Relaxed structures from a DFT study of SiH2Cl adsorbed on Si-terminated MnP-type RhSi(011) (axes b < a < c)

They can include metastable forms and reference structures, such as a clean host or a free molecule. Learned potentials proposed many of the starting structures, and made any amorphous part.

A slab (ClH2Rh48Si49), relaxed in rev-vdW-DF2 with the first 48 atoms held:
100
Lattice="13.2151 0 0 -5.5688 11.9845 0 0 0 22.5" pbc="T T F"
Si 12.645 1.027 6
Si 5.431 1.414 6
Si 7.949 4.023 6
Si 0.735 4.41 6
Si 3.253 7.019 6
Si 9.255 7.406 6
Si -1.443 10.016 6
Si 4.559 10.403 6
Rh 10.353 0.718 6.726
Rh 1.421 2.201 6.726
Rh 5.657 3.714 6.726
Rh 9.94 5.197 6.726
Rh 0.961 6.71 6.726
Rh 5.244 8.194 6.726
Rh -3.735 9.707 6.726
Rh 0.548 11.19 6.726
Rh 3.475 0.243 6.992
Rh 7.711 1.756 6.992
Rh -1.221 3.239 6.992
Rh 3.015 4.752 6.992
Rh 7.298 6.235 6.992
Rh -1.681 7.748 6.992
Rh 2.602 9.231 6.992
Rh 6.838 10.744 6.992
Si 3.701 2.543 7.718
Si 9.702 2.93 7.718
Si -0.995 5.539 7.718
Si 5.006 5.926 7.718
Si 7.524 8.535 7.718
Si 0.31 8.922 7.718
Si 2.828 11.531 7.718
Si -4.386 11.918 7.718
Si 0.161 2.173 8.795
Si 6.162 2.559 8.795
Si 8.68 5.169 8.795
Si 1.466 5.556 8.795
Si 3.984 8.165 8.795
Si -3.23 8.552 8.795
Si -0.712 11.161 8.795
Si 5.289 11.548 8.795
Rh 6.848 0.35 9.521
Rh 11.084 1.863 9.521
Rh 2.152 3.346 9.521
Rh 6.388 4.859 9.521
Rh -2.544 6.343 9.521
Rh 1.692 7.856 9.521
Rh 5.975 9.339 9.521
Rh -3.004 10.852 9.521
Rh 4.212 1.399 9.739
Rh 8.438 2.916 9.723
Rh 3.748 5.915 9.739
Rh 8.047 7.389 9.736
Rh -0.951 8.908 9.731
Rh 3.352 10.386 9.735
Rh 7.568 11.9 9.724
Rh -0.48 4.389 9.761
Si 9.117 0.715 10.47
Si 1.89 1.09 10.543
Si 4.433 3.705 10.486
Si 10.43 4.088 10.461
Si -0.269 6.711 10.476
Si 5.758 7.073 10.486
Si 8.259 9.697 10.479
Si 1.056 10.072 10.487
Si 11.708 0.791 11.62
Si 0.967 3.478 11.63
Si 5.609 0.467 11.66
Si 7.035 3.796 11.662
Si 9.454 6.459 11.661
Si 2.333 6.799 11.669
Si 4.757 9.446 11.658
Si -2.37 9.793 11.652
Rh 3.296 0.188 12.28
Rh 7.713 1.574 12.263
Rh -1.311 3.123 12.337
Rh 3.028 4.585 12.292
Rh 7.166 6.161 12.273
Rh -1.674 7.584 12.274
Rh 2.453 9.167 12.274
Rh 6.86 10.585 12.255
Rh 5.035 2.648 12.505
Rh 9.277 4.14 12.503
Rh 0.324 5.639 12.481
Rh 4.562 7.164 12.514
Rh 8.848 8.634 12.502
Rh -0.153 10.164 12.51
Rh 4.152 11.625 12.46
Rh 0.711 1.205 12.757
Si 5.27 4.952 13.043
Si -1.987 5.366 13.05
Si 0.558 7.946 13.036
Si 9.913 1.928 13.121
Si 2.771 2.363 13.08
Si 6.553 8.346 13.051
Si -4.12 10.918 13.056
Si 1.845 11.343 13.051
Si -0.61 2.42 14.425
H 0.198 1.038 14.558
Cl 10.746 1.686 15.427
H -0.076 3.299 15.502

A slab (ClH2Rh48Si49), relaxed in rev-vdW-DF2 with the first 48 atoms held:
100
Lattice="13.2151 0 0 -5.5688 11.9845 0 0 0 22.5" pbc="T T F"
Si 12.645 1.027 6
Si 5.431 1.414 6
Si 7.949 4.023 6
Si 0.735 4.41 6
Si 3.253 7.019 6
Si 9.255 7.406 6
Si -1.443 10.016 6
Si 4.559 10.403 6
Rh 10.353 0.718 6.726
Rh 1.421 2.201 6.726
Rh 5.657 3.714 6.726
Rh 9.94 5.197 6.726
Rh 0.961 6.71 6.726
Rh 5.244 8.194 6.726
Rh -3.735 9.707 6.726
Rh 0.548 11.19 6.726
Rh 3.475 0.243 6.992
Rh 7.711 1.756 6.992
Rh -1.221 3.239 6.992
Rh 3.015 4.752 6.992
Rh 7.298 6.235 6.992
Rh -1.681 7.748 6.992
Rh 2.602 9.231 6.992
Rh 6.838 10.744 6.992
Si 3.701 2.543 7.718
Si 9.702 2.93 7.718
Si -0.995 5.539 7.718
Si 5.006 5.926 7.718
Si 7.524 8.535 7.718
Si 0.31 8.922 7.718
Si 2.828 11.531 7.718
Si -4.386 11.918 7.718
Si 0.161 2.173 8.795
Si 6.162 2.559 8.795
Si 8.68 5.169 8.795
Si 1.466 5.556 8.795
Si 3.984 8.165 8.795
Si -3.23 8.552 8.795
Si -0.712 11.161 8.795
Si 5.289 11.548 8.795
Rh 6.848 0.35 9.521
Rh 11.084 1.863 9.521
Rh 2.152 3.346 9.521
Rh 6.388 4.859 9.521
Rh -2.544 6.343 9.521
Rh 1.692 7.856 9.521
Rh 5.975 9.339 9.521
Rh -3.004 10.852 9.521
Rh 4.221 1.398 9.736
Rh 8.445 2.926 9.741
Rh -0.475 4.389 9.723
Rh 3.747 5.917 9.737
Rh 8.037 7.38 9.723
Rh 3.346 10.382 9.731
Rh 7.577 11.9 9.735
Rh -0.952 8.902 9.772
Si 9.124 0.707 10.485
Si 1.928 1.087 10.485
Si 4.427 3.708 10.489
Si 10.454 4.077 10.463
Si -0.249 6.689 10.466
Si 5.749 7.08 10.486
Si 8.277 9.662 10.542
Si 1.066 10.076 10.48
Si 9.419 6.482 11.615
Si -2.392 9.827 11.636
Si 5.619 0.489 11.666
Si 11.713 0.782 11.653
Si 0.928 3.487 11.658
Si 6.999 3.808 11.662
Si 2.322 6.808 11.659
Si 4.749 9.467 11.652
Rh -1.375 3.158 12.244
Rh 3.317 0.189 12.283
Rh 7.716 1.597 12.273
Rh 3.012 4.605 12.281
Rh 7.148 6.189 12.27
Rh 2.453 9.175 12.28
Rh 6.866 10.561 12.272
Rh -1.752 7.606 12.376
Rh 0.717 1.192 12.505
Rh 5.013 2.663 12.517
Rh 9.236 4.176 12.478
Rh 0.298 5.67 12.511
Rh 4.545 7.173 12.514
Rh -0.158 10.161 12.482
Rh 4.148 11.634 12.508
Rh 8.881 8.654 12.781
Si 9.946 1.956 13.037
Si 2.71 2.372 13.046
Si -1.978 5.301 13.004
Si 0.576 7.959 13.049
Si 1.838 11.35 13.037
Si 5.246 4.966 13.064
Si 6.513 8.363 13.061
Si -4.157 11.008 13.083
Si -2.778 7.825 14.483
H 8.838 8.267 14.522
H -2.929 6.57 15.296
Cl -1.883 9.186 15.791

A slab (ClH2Rh48Si49), relaxed in rev-vdW-DF2 with the first 48 atoms held:
100
Lattice="13.2151 0 0 -5.5688 11.9845 0 0 0 22.5" pbc="T T F"
Si 12.645 1.027 6
Si 5.431 1.414 6
Si 7.949 4.023 6
Si 0.735 4.41 6
Si 3.253 7.019 6
Si 9.255 7.406 6
Si -1.443 10.016 6
Si 4.559 10.403 6
Rh 10.353 0.718 6.726
Rh 1.421 2.201 6.726
Rh 5.657 3.714 6.726
Rh 9.94 5.197 6.726
Rh 0.961 6.71 6.726
Rh 5.244 8.194 6.726
Rh -3.735 9.707 6.726
Rh 0.548 11.19 6.726
Rh 3.475 0.243 6.992
Rh 7.711 1.756 6.992
Rh -1.221 3.239 6.992
Rh 3.015 4.752 6.992
Rh 7.298 6.235 6.992
Rh -1.681 7.748 6.992
Rh 2.602 9.231 6.992
Rh 6.838 10.744 6.992
Si 3.701 2.543 7.718
Si 9.702 2.93 7.718
Si -0.995 5.539 7.718
Si 5.006 5.926 7.718
Si 7.524 8.535 7.718
Si 0.31 8.922 7.718
Si 2.828 11.531 7.718
Si -4.386 11.918 7.718
Si 0.161 2.173 8.795
Si 6.162 2.559 8.795
Si 8.68 5.169 8.795
Si 1.466 5.556 8.795
Si 3.984 8.165 8.795
Si -3.23 8.552 8.795
Si -0.712 11.161 8.795
Si 5.289 11.548 8.795
Rh 6.848 0.35 9.521
Rh 11.084 1.863 9.521
Rh 2.152 3.346 9.521
Rh 6.388 4.859 9.521
Rh -2.544 6.343 9.521
Rh 1.692 7.856 9.521
Rh 5.975 9.339 9.521
Rh -3.004 10.852 9.521
Rh 4.222 1.395 9.734
Rh 8.439 2.918 9.73
Rh -0.47 4.397 9.739
Rh 3.745 5.916 9.73
Rh 8.043 7.39 9.736
Rh -0.954 8.91 9.723
Rh 7.57 11.908 9.736
Rh 3.342 10.379 9.773
Si 9.122 0.72 10.474
Si 1.933 1.079 10.486
Si 4.429 3.706 10.478
Si 10.447 4.081 10.485
Si -0.279 6.71 10.471
Si 5.741 7.079 10.492
Si 8.252 9.699 10.487
Si 1.04 10.072 10.47
Si 2.289 6.786 11.645
Si 4.778 9.467 11.647
Si 5.619 0.468 11.655
Si 11.715 0.802 11.668
Si 0.925 3.447 11.659
Si 7.011 3.801 11.657
Si 9.433 6.459 11.665
Si -2.364 9.786 11.663
Rh 3.335 0.165 12.271
Rh 7.708 1.594 12.265
Rh -1.379 3.169 12.27
Rh 3.016 4.583 12.257
Rh 7.129 6.17 12.267
Rh -1.697 7.563 12.261
Rh 6.846 10.582 12.283
Rh 2.502 9.109 12.357
Rh 0.731 1.167 12.51
Rh 5.017 2.645 12.498
Rh 9.233 4.168 12.504
Rh 0.312 5.623 12.461
Rh 4.546 7.175 12.542
Rh 8.845 8.641 12.505
Rh -0.12 10.131 12.503
Rh 4.132 11.629 12.483
Si 9.941 1.951 13.034
Si 2.721 2.348 13.048
Si 5.244 4.947 13.035
Si -4.133 10.94 13.046
Si 1.821 11.373 13.047
Si -1.991 5.345 13.06
Si 6.559 8.346 13.053
Si 0.487 7.902 13.153
Si 2.483 8.639 14.605
H 1.045 7.776 14.762
H 2.114 9.66 15.632
Cl 3.721 7.319 15.658

A slab (ClH2Rh48Si49), relaxed in rev-vdW-DF2 with the first 48 atoms held:
100
Lattice="13.2151 0 0 -5.5688 11.9845 0 0 0 22.5" pbc="T T F"
Si 12.645 1.027 6
Si 5.431 1.414 6
Si 7.949 4.023 6
Si 0.735 4.41 6
Si 3.253 7.019 6
Si 9.255 7.406 6
Si -1.443 10.016 6
Si 4.559 10.403 6
Rh 10.353 0.718 6.726
Rh 1.421 2.201 6.726
Rh 5.657 3.714 6.726
Rh 9.94 5.197 6.726
Rh 0.961 6.71 6.726
Rh 5.244 8.194 6.726
Rh -3.735 9.707 6.726
Rh 0.548 11.19 6.726
Rh 3.475 0.243 6.992
Rh 7.711 1.756 6.992
Rh -1.221 3.239 6.992
Rh 3.015 4.752 6.992
Rh 7.298 6.235 6.992
Rh -1.681 7.748 6.992
Rh 2.602 9.231 6.992
Rh 6.838 10.744 6.992
Si 3.701 2.543 7.718
Si 9.702 2.93 7.718
Si -0.995 5.539 7.718
Si 5.006 5.926 7.718
Si 7.524 8.535 7.718
Si 0.31 8.922 7.718
Si 2.828 11.531 7.718
Si -4.386 11.918 7.718
Si 0.161 2.173 8.795
Si 6.162 2.559 8.795
Si 8.68 5.169 8.795
Si 1.466 5.556 8.795
Si 3.984 8.165 8.795
Si -3.23 8.552 8.795
Si -0.712 11.161 8.795
Si 5.289 11.548 8.795
Rh 6.848 0.35 9.521
Rh 11.084 1.863 9.521
Rh 2.152 3.346 9.521
Rh 6.388 4.859 9.521
Rh -2.544 6.343 9.521
Rh 1.692 7.856 9.521
Rh 5.975 9.339 9.521
Rh -3.004 10.852 9.521
Rh -0.47 4.387 9.732
Rh 3.743 5.919 9.719
Rh 8.047 7.386 9.722
Rh -0.949 8.918 9.737
Rh 3.348 10.379 9.725
Rh 7.573 11.909 9.737
Rh 4.231 1.418 9.769
Rh 8.438 2.911 9.76
Si 9.143 0.696 10.46
Si 1.932 1.072 10.516
Si 4.439 3.732 10.453
Si 10.455 4.08 10.471
Si -0.27 6.699 10.475
Si 5.759 7.071 10.474
Si 8.25 9.696 10.485
Si 1.063 10.061 10.468
Si 5.579 0.423 11.617
Si 11.711 0.796 11.666
Si 0.934 3.445 11.672
Si 6.95 3.833 11.676
Si 9.424 6.462 11.661
Si 2.312 6.754 11.658
Si 4.743 9.452 11.672
Si -2.402 9.792 11.666
Rh 3.055 4.534 12.216
Rh 7.129 6.162 12.238
Rh 2.44 9.137 12.245
Rh 3.304 0.159 12.33
Rh 7.635 1.581 12.321
Rh -1.38 3.166 12.263
Rh -1.684 7.569 12.258
Rh 6.825 10.572 12.266
Rh 0.717 1.176 12.536
Rh 9.214 4.15 12.467
Rh 0.321 5.621 12.489
Rh 4.526 7.137 12.456
Rh 8.827 8.635 12.503
Rh -0.162 10.136 12.479
Rh 4.111 11.64 12.498
Rh 5.029 2.586 12.581
Si 9.937 1.956 13.018
Si -1.998 5.338 13.024
Si 0.547 7.922 13.034
Si 6.522 8.31 13.049
Si 2.723 2.348 13.106
Si -4.164 10.928 13.071
Si 1.83 11.288 13.056
Si 5.218 4.967 13.299
Si 6.396 1.787 14.348
H 5.927 0.52 15.025
H 7.021 2.629 15.416
Cl 5.284 5.084 15.399

A slab (ClH2Rh48Si49), relaxed in rev-vdW-DF2 with the first 48 atoms held:
100
Lattice="13.2151 0 0 -5.5688 11.9845 0 0 0 22.5" pbc="T T F"
Si 12.645 1.027 6
Si 5.431 1.414 6
Si 7.949 4.023 6
Si 0.735 4.41 6
Si 3.253 7.019 6
Si 9.255 7.406 6
Si -1.443 10.016 6
Si 4.559 10.403 6
Rh 10.353 0.718 6.726
Rh 1.421 2.201 6.726
Rh 5.657 3.714 6.726
Rh 9.94 5.197 6.726
Rh 0.961 6.71 6.726
Rh 5.244 8.194 6.726
Rh -3.735 9.707 6.726
Rh 0.548 11.19 6.726
Rh 3.475 0.243 6.992
Rh 7.711 1.756 6.992
Rh -1.221 3.239 6.992
Rh 3.015 4.752 6.992
Rh 7.298 6.235 6.992
Rh -1.681 7.748 6.992
Rh 2.602 9.231 6.992
Rh 6.838 10.744 6.992
Si 3.701 2.543 7.718
Si 9.702 2.93 7.718
Si -0.995 5.539 7.718
Si 5.006 5.926 7.718
Si 7.524 8.535 7.718
Si 0.31 8.922 7.718
Si 2.828 11.531 7.718
Si -4.386 11.918 7.718
Si 0.161 2.173 8.795
Si 6.162 2.559 8.795
Si 8.68 5.169 8.795
Si 1.466 5.556 8.795
Si 3.984 8.165 8.795
Si -3.23 8.552 8.795
Si -0.712 11.161 8.795
Si 5.289 11.548 8.795
Rh 6.848 0.35 9.521
Rh 11.084 1.863 9.521
Rh 2.152 3.346 9.521
Rh 6.388 4.859 9.521
Rh -2.544 6.343 9.521
Rh 1.692 7.856 9.521
Rh 5.975 9.339 9.521
Rh -3.004 10.852 9.521
Rh 4.222 1.398 9.73
Rh -0.475 4.389 9.729
Rh 3.751 5.912 9.738
Rh 8.045 7.389 9.735
Rh -0.948 8.915 9.738
Rh 3.348 10.381 9.725
Rh 7.569 11.907 9.733
Rh 8.439 2.908 9.771
Si 9.136 0.696 10.468
Si 1.927 1.087 10.477
Si 4.44 3.692 10.512
Si 10.459 4.083 10.479
Si -0.266 6.7 10.485
Si 5.753 7.08 10.489
Si 8.25 9.699 10.487
Si 1.061 10.072 10.472
Si 5.615 0.482 11.638
Si 7.01 3.83 11.64
Si 11.716 0.808 11.653
Si 0.929 3.477 11.653
Si 9.443 6.474 11.664
Si 2.325 6.787 11.662
Si 4.749 9.473 11.66
Si -2.388 9.793 11.662
Rh 3.317 0.185 12.25
Rh -1.364 3.181 12.273
Rh 3.03 4.577 12.277
Rh 7.146 6.179 12.28
Rh -1.677 7.584 12.27
Rh 2.449 9.16 12.256
Rh 6.834 10.589 12.273
Rh 7.64 1.632 12.428
Rh 0.72 1.178 12.503
Rh 9.245 4.169 12.491
Rh 0.327 5.646 12.509
Rh 4.546 7.177 12.51
Rh 8.838 8.649 12.512
Rh -0.154 10.164 12.484
Rh 4.121 11.662 12.504
Rh 5.031 2.656 12.589
Si 9.985 1.962 13.037
Si 2.699 2.359 13.036
Si -1.979 5.356 13.041
Si 0.553 7.951 13.039
Si 6.536 8.356 13.049
Si 1.836 11.313 13.035
Si 5.241 4.982 13.068
Si -4.147 10.954 13.051
Si 7.172 2.247 14.66
H 7.207 3.713 14.966
Cl 5.289 1.613 15.435
H 8.122 1.598 15.621
